Relaxed surfaces of Ba2ZrO3 (Immm)

Miller indices refer to the conventional cell with roughly a = 4.0 Å, b = 4.3 Å, c = 13.9 Å. A slab's termination, or an adsorbate's site, needn't be the most stable one. Unless it was free, the lattice is the bulk crystal's, which may come from another functional.

A (001) slab (4 Ba, 6 O and 2 Zr atoms), relaxed in RPBE:
12
Lattice="4.0706 0 0 0 4.2944 0 0 0 26.9412" pbc="T T F"
O 0 0 7.938
Ba 2.035 2.147 7.91
Zr 0 0 9.983
O 0 2.147 9.98
O 0 0 12.116
Ba 2.035 2.147 12.062
O 2.035 2.147 14.825
Ba 0 0 14.879
O 2.035 0 16.961
Zr 2.035 2.147 16.958
Ba 0 0 19.031
O 2.035 2.147 19.003

A (001) slab with H added as an adsorbate (8 Ba, 1 H, 12 O and 4 Zr atoms), relaxed in RPBE with the first 16 atoms held:
25
Lattice="4.0706 4.2944 0 -4.0706 4.2944 0 0 0 26.9412" pbc="T T F"
O 0 0 6.688
Ba -2.035 2.147 6.66
Ba 2.035 2.147 6.66
O 0 4.294 6.688
Zr 0 0 8.733
O 0 2.147 8.73
Zr 0 4.294 8.733
O 0 6.442 8.73
Ba -2.035 2.147 10.812
Ba 2.035 2.147 10.812
O 0 0 10.866
O 0 4.294 10.866
Ba 0 0 13.629
O -2.035 2.147 13.575
O 2.035 2.147 13.575
Ba 0 4.294 13.629
O -2.051 4.296 15.567
Zr -2.04 2.174 15.744
Zr -2.032 6.407 15.74
O 2.036 4.295 15.763
O 1.732 2.024 17.704
O -1.751 2.282 17.706
Ba 3.957 4.409 18.146
Ba 0.155 4.163 18.166
H 2.065 4.284 19.848

A (001) slab with H added as an adsorbate (8 Ba, 1 H, 12 O and 4 Zr atoms), relaxed in RPBE with the first 16 atoms held:
25
Lattice="4.0706 4.2944 0 -4.0706 4.2944 0 0 0 26.9412" pbc="T T F"
O 0 0 6.688
Ba -2.035 2.147 6.66
Ba 2.035 2.147 6.66
O 0 4.294 6.688
Zr 0 0 8.733
O 0 2.147 8.73
Zr 0 4.294 8.733
O 0 6.442 8.73
Ba -2.035 2.147 10.812
Ba 2.035 2.147 10.812
O 0 0 10.866
O 0 4.294 10.866
Ba 0 0 13.629
O -2.035 2.147 13.575
O 2.035 2.147 13.575
Ba 0 4.294 13.629
Zr -2.035 2.147 15.74
Zr 2.035 2.147 15.74
O -1.92 4.294 15.668
O 1.92 4.294 15.668
O -2.035 2.147 17.73
O 2.035 2.147 17.73
Ba 0 4.294 18.054
Ba 0 0 18.161
H 0 0 20.467

A (001) slab with OH added as an adsorbate (8 Ba, 1 H, 13 O and 4 Zr atoms), relaxed in RPBE with the first 16 atoms held:
26
Lattice="4.0706 4.2944 0 -4.0706 4.2944 0 0 0 26.9412" pbc="T T F"
O 0 0 6.688
Ba -2.035 2.147 6.66
Ba 2.035 2.147 6.66
O 0 4.294 6.688
Zr 0 0 8.733
O 0 2.147 8.73
Zr 0 4.294 8.733
O 0 6.442 8.73
Ba -2.035 2.147 10.812
Ba 2.035 2.147 10.812
O 0 0 10.866
O 0 4.294 10.866
Ba 0 0 13.629
O -2.035 2.147 13.575
O 2.035 2.147 13.575
Ba 0 4.294 13.629
O -2.04 4.295 15.567
Zr -2.04 2.179 15.741
Zr -2.032 6.409 15.745
O 2.033 4.294 15.771
O 1.754 2.002 17.71
O -1.742 2.29 17.701
Ba 0.141 4.179 18.159
Ba 3.927 4.421 18.158
O 2.025 4.379 19.949
H 2.046 3.899 20.79

A (001) slab with OH added as an adsorbate (8 Ba, 1 H, 13 O and 4 Zr atoms), relaxed in RPBE with the first 16 atoms held:
26
Lattice="4.0706 4.2944 0 -4.0706 4.2944 0 0 0 26.9412" pbc="T T F"
O 0 0 6.688
Ba -2.035 2.147 6.66
Ba 2.035 2.147 6.66
O 0 4.294 6.688
Zr 0 0 8.733
O 0 2.147 8.73
Zr 0 4.294 8.733
O 0 6.442 8.73
Ba -2.035 2.147 10.812
Ba 2.035 2.147 10.812
O 0 0 10.866
O 0 4.294 10.866
Ba 0 0 13.629
O -2.035 2.147 13.575
O 2.035 2.147 13.575
Ba 0 4.294 13.629
O -1.926 4.294 15.675
O 1.926 4.294 15.675
Zr -2.035 2.147 15.75
Zr 2.035 2.147 15.75
O -2.035 2.147 17.738
O 2.035 2.147 17.738
Ba 0 4.294 17.988
Ba 0 0 18.296
O 0 0 20.573
H 0 0 21.54

A (001) slab (8 Ba, 12 O and 4 Zr atoms), relaxed in RPBE with the first 16 atoms held:
24
Lattice="4.0706 4.2944 0 -4.0706 4.2944 0 0 0 26.9412" pbc="T T F"
O 0 0 6.688
Ba -2.035 2.147 6.66
Ba 2.035 2.147 6.66
O 0 4.294 6.688
Zr 0 0 8.733
O 0 2.147 8.73
Zr 0 4.294 8.733
O 0 6.442 8.73
Ba -2.035 2.147 10.812
Ba 2.035 2.147 10.812
O 0 0 10.866
O 0 4.294 10.866
Ba 0 0 13.629
O -2.035 2.147 13.575
O 2.035 2.147 13.575
Ba 0 4.294 13.629
O -2.035 4.294 15.705
O 2.036 4.294 15.705
Zr -2.006 6.442 15.701
Zr 2.006 6.441 15.701
O -1.819 2.148 17.736
O 1.82 2.147 17.736
Ba 0 0.129 17.791
Ba 0 4.165 17.791
